Relaxed surfaces of Ac6MoO12 (R-3)

Miller indices refer to the conventional cell with roughly a = 10.7 Å, c = 10.3 Å. A slab's termination, or an adsorbate's site, needn't be the most stable one. Unless it was free, the lattice is the bulk crystal's, which may come from another functional.

A (21-31) slab (24 Ac, 4 Mo and 48 O atoms), relaxed in r2SCAN:
76
Lattice="7.0241 0 0 3.0646 14.443 0 0 0 28.4834" pbc="T T F"
O 7.055 8.38 8.232
O 3.359 10.334 8.339
O 6.726 12.688 8.376
O 3.323 6.387 8.524
O 2.871 1.99 8.886
Ac 4.762 8.382 8.862
Ac 7.988 10.547 8.91
Ac 4.948 0.016 9.107
O 0.665 0.49 9.156
O 6.534 2.809 9.225
Ac 4.336 4.402 9.26
Ac 4.45 12.254 9.282
Ac 8.2 6.69 9.531
Mo 1.206 2.193 9.649
O 1.779 4.076 9.976
O 5.835 6.252 9.988
O 9.053 12.51 10.031
O 5.741 10.287 10.192
O 8.802 8.861 10.902
O 4.557 0.197 11.421
O 1.213 1.892 11.452
O 4.452 4.235 11.62
O 4.354 12.513 11.759
O 1.466 6.511 12.163
Ac 5.661 2.158 12.467
Ac 5.88 6.198 12.475
O 3.831 7.879 12.485
Ac 9.024 12.669 12.504
Ac 2.188 4.068 12.622
Ac 5.33 10.404 12.601
Mo 2.057 8.398 12.683
Ac 5.449 14.393 12.846
O 7.12 8.596 13.115
O 2.575 10.165 13.151
O 6.848 4.041 13.383
O 6.782 12.345 13.382
O 3.527 2.081 13.578
O 6.902 0.326 13.782
O 2.165 7.999 14.701
O 5.54 6.243 14.906
O 2.219 4.284 15.1
O 5.35 10.422 15.101
O 9.556 12.603 15.332
O 5.012 14.172 15.368
Ac 6.683 8.374 15.637
Mo 3.051 14.369 15.8
Ac 6.879 4.256 15.861
Ac 6.801 12.364 15.882
O 5.236 0.446 15.998
Ac 3.187 2.126 16.008
Ac 3.407 6.166 16.017
Ac 3.107 10.098 15.98
O 0.577 1.813 16.321
O 7.778 10.254 16.725
O 4.616 4.089 16.863
O 7.855 6.432 17.031
O 4.51 8.128 17.062
O 3.33 13.906 17.582
O 6.391 12.48 18.292
O 3.232 2.072 18.495
O 7.288 4.248 18.508
O 3.079 10.257 18.452
Mo 7.861 6.132 18.835
Ac 0.867 1.634 18.953
Ac 4.731 3.922 19.223
Ac 7.681 10.513 19.201
O 2.533 5.515 19.258
O 8.402 7.835 19.327
Ac 4.119 8.309 19.376
O 6.196 6.334 19.598
Ac 4.144 12.22 19.573
Ac 7.37 14.386 19.622
O 5.745 1.937 19.959
O 5.405 10.079 20.107
O 8.773 12.433 20.144
O 5.077 14.388 20.252

A (0001) slab (18 Ac, 3 Mo and 36 O atoms), relaxed in r2SCAN:
57
Lattice="10.6315 0 0 5.3157 9.2071 0 0 0 24.753" pbc="T T F"
O 1.591 0.368 8.097
O 9.518 1.194 8.097
O 4.839 7.645 8.097
O 11.987 4.491 8.336
O 8.527 5.788 8.336
O 11.38 8.136 8.336
Ac 9.779 3.807 8.843
Ac 13.076 6.566 8.843
Ac 9.039 8.042 8.843
Mo 0 0 8.952
Ac 7.019 1.04 9.183
Ac 2.707 2.609 9.183
Ac 6.222 5.558 9.183
O 4.527 1.037 9.6
O 7.469 3.402 9.6
O 3.95 4.768 9.6
O 11.119 1.658 10.162
O 6.508 7.955 10.162
O 14.267 8.801 10.162
O 10.092 4.59 11.309
O 12.242 6.445 11.309
O 9.56 7.38 11.309
O 6.769 1.299 11.582
O 3.056 2.695 11.582
O 6.122 5.213 11.582
Ac 4.494 0.734 12.192
Ac 7.749 3.525 12.192
Ac 3.704 4.949 12.192
Mo 10.631 6.138 12.377
Ac 11.453 2.335 12.561
Ac 6.927 7.327 12.561
Ac 13.514 8.751 12.561
O 2.259 0.374 13.171
O 9.178 1.77 13.171
O 4.51 7.064 13.171
O 11.703 4.897 13.444
O 9.021 5.831 13.444
O 11.171 7.686 13.444
O 4.828 1.411 14.591
O 6.996 3.475 14.591
O 4.124 4.321 14.591
O 11.42 2.032 15.153
O 6.681 7.509 15.153
O 13.793 8.874 15.153
Ac 2.609 0.46 15.57
Ac 8.929 2.029 15.57
Ac 4.41 6.718 15.57
Mo 5.316 3.069 15.801
Ac 12.224 4.235 15.91
Ac 8.187 5.711 15.91
Ac 11.484 8.469 15.91
O 9.883 4.14 16.417
O 12.736 6.489 16.417
O 9.275 7.786 16.417
O 6.43 1.875 16.656
O 3.725 2.701 16.656
O 5.793 4.631 16.656

A (3-1-21) slab (24 Ac, 4 Mo and 48 O atoms), relaxed in r2SCAN:
76
Lattice="7.0241 0 0 -3.0646 14.443 0 0 0 29.2722" pbc="T T F"
Ac 1.818 13.987 7.893
O 3.947 13.285 8.384
O 5.847 1.5 8.587
O -1.31 6.555 8.674
Ac 0.409 9.922 8.802
O 2.53 9.407 9.302
O 1.383 12.069 9.275
O 3.402 0.314 9.617
Ac 0.934 0.882 9.613
O 2.201 2.939 9.874
Ac 3.735 11.45 10.078
Ac 4.439 2.54 10.279
O 1.064 5.903 10.306
Mo -0.688 6.431 10.27
O 0.098 8.227 10.47
O -0.924 10.871 10.466
O 5.865 4.711 10.943
Ac 2.578 7.797 11.234
Ac 0.124 12.986 11.407
O -2.411 13.448 11.376
O 5.103 7.103 11.546
Ac 1.343 3.98 11.915
O 0.216 1.589 11.991
O 3.715 9.893 12.03
O 2.198 14.227 12.449
O 3.612 3.106 12.518
Ac -0.946 9.333 12.569
O 2.576 5.966 12.991
Mo 3.956 14.423 13.06
O 1.284 8.561 13.185
O 0.435 11.365 13.168
Ac 4.829 5.165 13.37
O -1.113 14.373 13.469
O 0.167 4.69 13.972
Ac 2.622 10.441 14.12
O 3.851 12.807 14.144
Ac 3.823 1.516 14.4
O 6.474 0.964 14.58
O -1.493 7.36 14.692
Ac 1.158 6.808 14.872
O -1.934 9.96 15.128
Ac -0.706 12.326 15.153
O 4.814 3.634 15.3
O 3.03 8.394 15.803
Ac 0.153 3.16 15.902
O 1.481 11.402 16.104
O 0.632 14.206 16.087
Mo 4.985 8.344 16.212
O 2.405 2.358 16.281
Ac 2.862 13.434 16.703
O 1.369 5.219 16.755
O -0.282 8.54 16.823
O -1.798 12.875 17.242
O 4.765 6.735 17.281
Ac 3.638 4.344 17.358
O -0.122 1.221 17.726
O 4.327 9.319 17.896
Ac 1.792 9.781 17.865
Ac 2.403 0.527 18.038
O 6.14 3.614 18.329
O 4.883 0.098 18.802
O 2.841 11.896 18.807
Mo 5.669 1.893 19.003
O 3.917 2.421 18.966
Ac 0.542 5.784 18.993
Ac -1.818 11.317 19.194
O 2.781 5.386 19.398
Ac 4.048 7.442 19.659
O 1.579 8.01 19.655
O 0.534 10.698 19.997
O -0.613 13.36 19.97
Ac 1.507 12.845 20.47
O 6.291 1.769 20.598
O -0.866 6.825 20.685
O 4.993 9.483 20.889
Ac 0.098 8.78 21.379
